Relaxed point defects in Cu2ZnSiTe4 (I-4)

Each is one defect in a periodic cell, named by the atoms that it adds and removes. Nearby atoms may have rearranged, and its site needn't be the most stable one. Unless it was free, the lattice is the bulk crystal's, which may come from another functional.

Cu in place of one Zn atom (Cu33Si16Te64Zn15, charge -1), relaxed in r2SCAN+rVV10:
128
Lattice="0 -11.9096 -11.8099 -11.9096 0 -11.8099 11.9096 0 -11.8099" pbc="T T T"
Zn -2.963 -11.9 -32.467
Cu 0 -8.932 -32.462
Te -1.438 -10.401 -30.967
Si 0.037 -11.889 -29.492
Cu 2.957 -8.956 -29.507
Cu -2.954 -8.911 -29.512
Si -0.036 -5.979 -29.494
Te -4.43 -10.467 -28.063
Te 1.47 -10.424 -28.013
Te -1.468 -7.446 -28.014
Cu -2.969 -11.899 -26.553
Cu 2.965 -11.895 -26.589
Zn -5.94 -8.93 -26.573
Cu 0.001 -8.938 -26.572
Zn 5.94 -8.934 -26.572
Cu -2.959 -5.976 -26.59
Zn 0.005 -2.991 -26.576
Cu 2.956 -5.965 -26.55
Te -7.484 -10.444 -25.081
Te -1.495 -10.404 -25.133
Te 4.415 -10.441 -25.073
Te 1.489 -7.465 -25.131
Te -4.414 -7.425 -25.073
Te -1.528 -4.504 -25.08
Cu -0.028 -11.891 -23.651
Cu 5.951 -11.905 -23.626
Si -2.955 -8.975 -23.647
Si -8.93 -8.936 -23.615
Si 2.953 -8.893 -23.648
Si 8.932 -8.931 -23.614
Cu -5.948 -5.961 -23.626
Cu 0.025 -5.979 -23.646
Si -2.969 -2.982 -23.626
Si 2.979 -2.982 -23.614
Te -10.447 -10.376 -22.151
Te -4.498 -10.376 -22.155
Te 1.46 -10.37 -22.179
Te 7.422 -10.38 -22.152
Te -7.421 -7.486 -22.153
Te -1.465 -7.498 -22.176
Te 4.496 -7.492 -22.157
Te -4.487 -4.422 -22.157
Te 1.461 -4.429 -22.163
Te -1.464 -1.534 -22.154
Zn 2.966 -11.894 -20.69
Cu -5.96 -8.935 -20.661
Cu -0.001 -8.934 -20.679
Cu 5.958 -8.931 -20.664
Zn -8.944 -5.964 -20.657
Zn -2.966 -5.969 -20.685
Zn 2.985 -5.957 -20.68
Cu 0.003 -2.982 -20.668
Zn 2.976 -0.004 -20.661
Te -7.408 -10.395 -19.165
Te -1.446 -10.397 -19.18
Te 4.507 -10.399 -19.179
Te -10.468 -7.466 -19.157
Te -4.509 -7.465 -19.178
Te 1.446 -7.468 -19.181
Te 7.409 -7.472 -19.167
Te -7.399 -4.445 -19.174
Te -1.448 -4.447 -19.178
Te 4.508 -4.443 -19.172
Te -4.509 -1.509 -19.176
Te 1.443 -1.515 -19.174
Si 5.957 -11.904 -17.71
Cu -2.978 -8.934 -17.725
Cu 2.98 -8.931 -17.726
Si -5.959 -5.963 -17.707
Si 0.004 -5.955 -17.718
Si 5.961 -5.955 -17.717
Cu -2.971 -2.974 -17.723
Cu 2.978 -2.976 -17.722
Si 5.951 -0.004 -17.716
Te -4.447 -10.463 -16.254
Te 1.514 -10.466 -16.256
Te -1.515 -7.399 -16.255
Te 4.445 -7.402 -16.254
Te -10.398 -4.517 -16.258
Te -4.442 -4.507 -16.255
Te 1.513 -4.508 -16.251
Te 7.476 -4.519 -16.25
Te -7.47 -1.447 -16.255
Te -1.514 -1.437 -16.256
Te -7.483 -7.397 -16.248
Te 4.436 -1.441 -16.249
Zn 0.001 -8.932 -14.766
Cu -2.979 -5.952 -14.761
Cu 2.98 -5.955 -14.762
Zn -5.956 -2.978 -14.759
Zn -0.005 -2.965 -14.768
Zn 5.957 -2.98 -14.777
Cu -8.932 -0.002 -14.761
Cu 8.928 0.001 -14.762
Te -1.53 -10.445 -13.267
Te -4.424 -7.421 -13.27
Te 1.532 -7.42 -13.267
Te -7.491 -4.492 -13.27
Te -1.53 -4.488 -13.268
Te 4.429 -4.491 -13.269
Te -10.379 -1.468 -13.266
Te -4.423 -1.464 -13.27
Te 1.53 -1.454 -13.272
Te 7.482 -1.465 -13.268
Cu -5.958 -5.957 -11.817
Cu -0.001 -5.955 -11.813
Si -2.98 -2.976 -11.807
Si 2.971 -2.976 -11.817
Cu -11.907 -0.002 -11.812
Cu -5.952 -0.001 -11.815
Te -1.462 -1.53 -10.356
Te -1.462 -7.489 -10.342
Te -4.494 -4.426 -10.349
Te 1.464 -4.423 -10.344
Te -7.419 -1.531 -10.347
Te 4.487 -1.535 -10.349
Zn -2.977 -5.951 -8.853
Cu -5.955 -2.978 -8.857
Cu -0.004 -2.975 -8.86
Cu 5.955 -2.977 -8.858
Zn -2.982 0 -8.871
Te -1.443 -4.443 -7.365
Te -4.506 -1.514 -7.363
Te 1.447 -1.508 -7.372
Cu -2.976 -2.983 -5.912
Cu 2.972 -2.981 -5.914
Si -0.004 -0.003 -5.908
Te -1.514 -1.448 -4.44
